Relaxed structures: R3m MoS2(0001) on Pna21 MgSiN2(010)

6 cells of MoS2(0001) on 2 of MgSiN2(010), with [10-10] along [100]; the film is strained by +4.3% and −4.4% in the plane and +0.6% along its normal. The learned potential PET-MAD placed the film on the substrate, for up to three pairs of terminations. DFT then relaxed up to 6 Å on each side of the interface, with the rest of the substrate held and the rest of the film rigid, and the same atoms of each slab alone.

The interface (24 Mg, 24 Mo, 48 N, 48 S and 24 Si atoms), relaxed in r2SCAN+rVV10:
168
Lattice="0 5.2609 0 -9.9478 0 0 0 0 56" pbc="T T F"
N -7.054 2.103 6.791
N -2.08 2.103 6.791
Mg -5.032 2.171 6.948
Mg -0.058 2.171 6.948
N -9.226 0.272 7.187
N -4.252 0.272 7.187
Si -7.601 0.647 7.284
Si -2.627 0.647 7.284
N -6.746 4.99 8.415
N -1.772 4.99 8.415
Mg -7.473 3.116 8.525
Mg -2.499 3.116 8.525
Si -5.016 4.886 8.587
Si -0.042 4.886 8.587
N -9.571 3.203 8.768
N -4.597 3.203 8.768
N -9.565 0.575 10.007
N -4.591 0.575 10.007
Mg -7.457 0.452 10.249
Mg -2.483 0.452 10.249
Si -5.042 2.266 10.185
Si -0.068 2.266 10.185
N -6.768 2.385 10.378
N -1.795 2.385 10.378
N -9.251 2.888 11.612
N -4.277 2.888 11.612
Si -7.525 3 11.807
Si -2.551 3 11.807
Mg -4.976 4.82 11.79
Mg -0.003 4.82 11.79
N -7.078 4.688 12
N -2.104 4.688 12
N -7.078 2.057 13.22
N -2.104 2.057 13.22
Si -7.525 0.37 13.412
Si -2.551 0.37 13.412
Mg -4.976 2.189 13.429
Mg -0.003 2.189 13.429
N -9.254 0.257 13.605
N -4.28 0.257 13.605
N -6.767 5.004 14.837
N -1.793 5.004 14.837
Mg -7.463 3.072 15.013
Mg -2.489 3.072 15.013
Si -5.038 4.891 15.03
Si -0.065 4.891 15.03
N -9.565 3.204 15.222
N -4.591 3.204 15.222
N -9.565 0.573 16.442
N -4.591 0.573 16.442
Si -5.038 2.261 16.635
Si -0.065 2.261 16.635
Mg -7.463 0.441 16.652
Mg -2.489 0.441 16.652
N -6.767 2.373 16.827
N -1.793 2.373 16.827
N -9.254 2.888 18.06
N -4.28 2.888 18.06
Mg -4.976 4.82 18.235
Mg -0.003 4.82 18.235
Si -7.525 3 18.252
Si -2.551 3 18.252
N -7.078 4.688 18.445
N -2.104 4.688 18.445
N -7.078 2.057 19.665
N -2.104 2.057 19.665
Si -7.527 0.369 19.863
Si -2.551 0.369 19.865
Mg -4.979 2.186 19.873
Mg -0.001 2.184 19.878
N -9.255 0.252 20.057
N -4.28 0.259 20.061
N -6.768 5.017 21.292
N -1.798 5.009 21.291
Mg -7.454 3.084 21.428
Mg -2.491 3.08 21.422
Si -5.039 4.899 21.494
Si -0.069 4.89 21.49
N -9.563 3.199 21.667
N -4.6 3.203 21.659
N -9.572 0.568 22.899
N -4.594 0.573 22.919
Mg -7.494 0.485 23.119
Mg -2.49 0.473 23.147
Si -0.054 2.246 23.085
Si -5.013 2.261 23.087
N -1.786 2.348 23.245
N -6.746 2.351 23.268
Si -7.634 3.252 24.386
Si -2.616 3.287 24.376
N -9.251 2.874 24.494
N -4.252 2.954 24.467
N -7.128 4.739 24.84
Mg -9.919 4.832 24.793
Mg -5.092 4.821 24.751
N -2.013 4.727 24.852
S -7.599 2.38 27.58
S -1.04 2.388 27.606
S -9.312 5.015 27.573
S -5.908 5.024 27.632
S -4.297 2.394 27.668
S -2.687 5.034 27.668
Mo -9.288 1.55 29.122
Mo -7.622 4.171 29.122
Mo -5.966 1.545 29.184
Mo -2.656 1.541 29.221
Mo -4.302 4.173 29.232
Mo -1.012 4.174 29.164
S -7.649 2.401 30.689
S -0.965 2.393 30.719
S -9.276 5.027 30.674
S -6.002 5.016 30.729
S -4.324 2.378 30.771
S -2.633 5.013 30.77
S -7.63 0.476 33.805
S -4.314 0.476 33.805
S -0.998 0.476 33.805
S -9.288 3.107 33.805
S -5.972 3.107 33.805
S -2.656 3.107 33.805
Mo -7.63 2.259 35.36
Mo -4.314 2.259 35.36
Mo -0.998 2.259 35.36
Mo -9.287 4.889 35.36
Mo -5.971 4.889 35.36
Mo -2.656 4.889 35.36
S -7.63 0.48 36.916
S -4.314 0.48 36.916
S -0.998 0.48 36.916
S -9.288 3.11 36.916
S -5.972 3.11 36.916
S -2.656 3.11 36.916
S -9.288 1.353 40.042
S -5.972 1.353 40.042
S -2.656 1.353 40.042
S -7.63 3.984 40.042
S -4.314 3.984 40.042
S -0.998 3.984 40.042
Mo -7.63 0.505 41.597
Mo -4.314 0.505 41.597
Mo -0.998 0.505 41.597
Mo -9.287 3.136 41.597
Mo -5.971 3.136 41.597
Mo -2.656 3.136 41.597
S -9.288 1.357 43.153
S -5.972 1.357 43.153
S -2.656 1.357 43.153
S -7.63 3.987 43.153
S -4.314 3.987 43.153
S -0.998 3.987 43.153
S -7.63 2.12 46.186
S -4.314 2.12 46.186
S -0.998 2.12 46.186
S -9.288 4.751 46.186
S -5.972 4.751 46.186
S -2.656 4.751 46.186
Mo -9.288 1.271 47.74
Mo -5.973 1.271 47.74
Mo -2.656 1.271 47.74
Mo -7.63 3.902 47.74
Mo -4.314 3.902 47.74
Mo -0.999 3.902 47.74
S -7.63 2.122 49.295
S -4.314 2.122 49.295
S -0.998 2.122 49.295
S -9.288 4.752 49.295
S -5.972 4.752 49.295
S -2.656 4.752 49.295

The strained slab of R3m MoS2(0001) alone (24 Mo and 48 S atoms), relaxed in r2SCAN+rVV10:
72
Lattice="0 5.2609 0 -9.9478 0 0 0 0 35.84" pbc="T T F"
S -7.647 2.396 7.088
S -4.331 2.396 7.088
S -1.015 2.396 7.088
S -9.305 5.027 7.088
S -5.989 5.027 7.088
S -2.673 5.027 7.088
Mo -9.305 1.549 8.641
Mo -5.989 1.549 8.641
Mo -2.673 1.549 8.64
Mo -7.647 4.18 8.64
Mo -4.331 4.18 8.64
Mo -1.015 4.18 8.64
S -7.647 2.396 10.192
S -4.331 2.396 10.192
S -1.016 2.396 10.192
S -9.305 5.027 10.192
S -5.989 5.027 10.192
S -2.673 5.027 10.192
S -7.649 0.516 13.245
S -4.334 0.516 13.245
S -1.018 0.516 13.245
S -9.307 3.146 13.245
S -5.992 3.146 13.245
S -2.676 3.146 13.245
Mo -7.649 2.299 14.8
Mo -4.333 2.299 14.8
Mo -1.017 2.299 14.8
Mo -9.307 4.929 14.8
Mo -5.991 4.929 14.8
Mo -2.675 4.929 14.8
S -7.65 0.519 16.356
S -4.334 0.519 16.356
S -1.018 0.519 16.356
S -9.308 3.15 16.356
S -5.992 3.15 16.356
S -2.676 3.15 16.356
S -9.307 1.393 19.482
S -5.992 1.393 19.482
S -2.676 1.393 19.482
S -7.649 4.023 19.482
S -4.334 4.023 19.482
S -1.018 4.023 19.482
Mo -7.649 0.545 21.038
Mo -4.333 0.545 21.038
Mo -1.017 0.545 21.038
Mo -9.307 3.175 21.038
Mo -5.991 3.175 21.038
Mo -2.675 3.175 21.038
S -9.308 1.396 22.593
S -5.992 1.396 22.593
S -2.676 1.396 22.593
S -7.65 4.027 22.593
S -4.334 4.027 22.593
S -1.018 4.027 22.593
S -7.65 2.16 25.626
S -4.334 2.16 25.626
S -1.018 2.16 25.626
S -9.308 4.79 25.626
S -5.992 4.79 25.626
S -2.676 4.79 25.626
Mo -9.308 1.311 27.18
Mo -5.992 1.311 27.18
Mo -2.676 1.311 27.18
Mo -7.65 3.941 27.18
Mo -4.334 3.941 27.18
Mo -1.018 3.941 27.18
S -7.65 2.161 28.735
S -4.334 2.161 28.735
S -1.018 2.161 28.735
S -9.308 4.792 28.735
S -5.992 4.792 28.735
S -2.676 4.792 28.735

The interface (24 Mg, 24 Mo, 48 N, 48 S and 24 Si atoms), relaxed in r2SCAN+rVV10:
168
Lattice="0 5.2609 0 -9.9478 0 0 0 0 56" pbc="T T F"
N -9.279 2.891 6.796
N -4.306 2.891 6.796
Mg -5.025 4.757 6.951
Mg -0.051 4.757 6.951
N -7.038 4.677 7.217
N -2.064 4.677 7.217
Si -7.742 3.144 7.276
Si -2.768 3.144 7.276
N -7.064 2.048 8.399
N -2.09 2.048 8.399
Si -7.532 0.367 8.585
Si -2.558 0.367 8.585
Mg -5.009 2.175 8.568
Mg -0.035 2.175 8.568
N -9.258 0.256 8.77
N -4.284 0.256 8.77
N -6.772 5.019 10.023
N -1.798 5.019 10.023
Mg -7.464 3.079 10.222
Mg -2.49 3.079 10.222
Si -5.041 4.893 10.203
Si -0.067 4.893 10.203
N -9.575 3.203 10.397
N -4.601 3.203 10.397
N -9.567 0.576 11.616
N -4.593 0.576 11.616
Mg -7.463 0.441 11.831
Mg -2.489 0.441 11.831
Si -5.038 2.261 11.814
Si -0.065 2.261 11.814
N -6.767 2.373 12.006
N -1.793 2.373 12.006
N -9.254 2.888 13.239
N -4.28 2.888 13.239
Si -7.525 3 13.431
Si -2.551 3 13.431
Mg -4.976 4.82 13.414
Mg -0.003 4.82 13.414
N -7.078 4.688 13.624
N -2.104 4.688 13.624
N -7.078 2.057 14.844
N -2.104 2.057 14.844
Si -7.525 0.37 15.036
Si -2.551 0.37 15.036
Mg -4.976 2.189 15.053
Mg -0.003 2.189 15.053
N -9.254 0.257 15.229
N -4.28 0.257 15.229
N -6.767 5.004 16.461
N -1.793 5.004 16.461
Mg -7.463 3.072 16.637
Mg -2.489 3.072 16.637
Si -5.038 4.891 16.654
Si -0.065 4.891 16.654
N -9.565 3.204 16.846
N -4.591 3.204 16.846
N -9.565 0.573 18.066
N -4.591 0.573 18.066
Mg -7.463 0.441 18.276
Mg -2.489 0.441 18.276
Si -5.038 2.261 18.259
Si -0.065 2.261 18.259
N -6.767 2.373 18.451
N -1.793 2.373 18.451
N -9.254 2.888 19.684
N -4.28 2.888 19.684
Si -7.524 2.999 19.883
Si -2.551 2.999 19.883
Mg -4.979 4.816 19.857
Mg -0.009 4.813 19.853
N -7.077 4.686 20.075
N -2.105 4.686 20.078
N -7.087 2.057 21.3
N -2.112 2.056 21.297
Si -7.531 0.364 21.494
Si -2.555 0.365 21.499
Mg -4.98 2.18 21.476
Mg -0.004 2.176 21.465
N -9.265 0.238 21.658
N -4.288 0.242 21.668
N -6.777 4.998 22.925
N -1.801 5 22.934
Mg -7.495 3.076 23.133
Mg -2.524 3.077 23.12
Si -5.05 4.897 23.109
Si -0.07 4.891 23.104
N -9.547 3.211 23.285
N -4.571 3.218 23.301
Si -5.24 2.126 24.436
Si -0.274 2.098 24.39
N -9.494 0.583 24.456
N -4.561 0.584 24.475
Mg -7.473 0.47 24.789
Mg -2.555 0.455 24.803
N -1.82 2.334 24.863
N -6.788 2.37 24.895
S -8.002 2.509 27.636
S -4.625 2.496 27.566
S -6.343 5.136 27.573
S -2.927 5.139 27.593
S -1.281 2.518 27.676
S -9.616 5.145 27.666
Mo -6.301 1.665 29.131
Mo -4.641 4.292 29.105
Mo -9.611 1.662 29.237
Mo -2.969 1.67 29.156
Mo -7.958 4.287 29.19
Mo -1.311 4.289 29.213
S -7.918 2.504 30.743
S -4.644 2.523 30.674
S -6.269 5.144 30.684
S -3.014 5.14 30.698
S -1.345 2.503 30.767
S -9.6 5.124 30.772
S -7.951 0.591 33.803
S -4.635 0.591 33.803
S -1.319 0.591 33.803
S -9.608 3.222 33.803
S -6.293 3.222 33.803
S -2.977 3.222 33.803
Mo -7.95 2.374 35.359
Mo -4.634 2.374 35.359
Mo -1.319 2.374 35.359
Mo -9.608 5.005 35.359
Mo -6.292 5.005 35.359
Mo -2.976 5.005 35.359
S -7.951 0.595 36.914
S -4.635 0.595 36.914
S -1.319 0.595 36.914
S -9.609 3.225 36.914
S -6.293 3.225 36.914
S -2.977 3.225 36.914
S -9.608 1.468 40.04
S -6.293 1.468 40.04
S -2.977 1.468 40.04
S -7.951 4.099 40.04
S -4.635 4.099 40.04
S -1.319 4.099 40.04
Mo -7.95 0.621 41.596
Mo -4.634 0.621 41.596
Mo -1.319 0.621 41.596
Mo -9.608 3.251 41.596
Mo -6.292 3.251 41.596
Mo -2.976 3.251 41.596
S -9.609 1.472 43.151
S -6.293 1.472 43.151
S -2.977 1.472 43.151
S -7.951 4.102 43.151
S -4.635 4.102 43.151
S -1.319 4.102 43.151
S -7.951 2.235 46.185
S -4.635 2.235 46.185
S -1.319 2.235 46.185
S -9.609 4.866 46.185
S -6.293 4.866 46.185
S -2.977 4.866 46.185
Mo -9.609 1.386 47.739
Mo -6.293 1.386 47.739
Mo -2.977 1.386 47.739
Mo -7.951 4.017 47.739
Mo -4.635 4.017 47.739
Mo -1.319 4.017 47.739
S -7.951 2.237 49.294
S -4.635 2.237 49.294
S -1.319 2.237 49.294
S -9.609 4.867 49.294
S -6.293 4.867 49.294
S -2.977 4.867 49.294
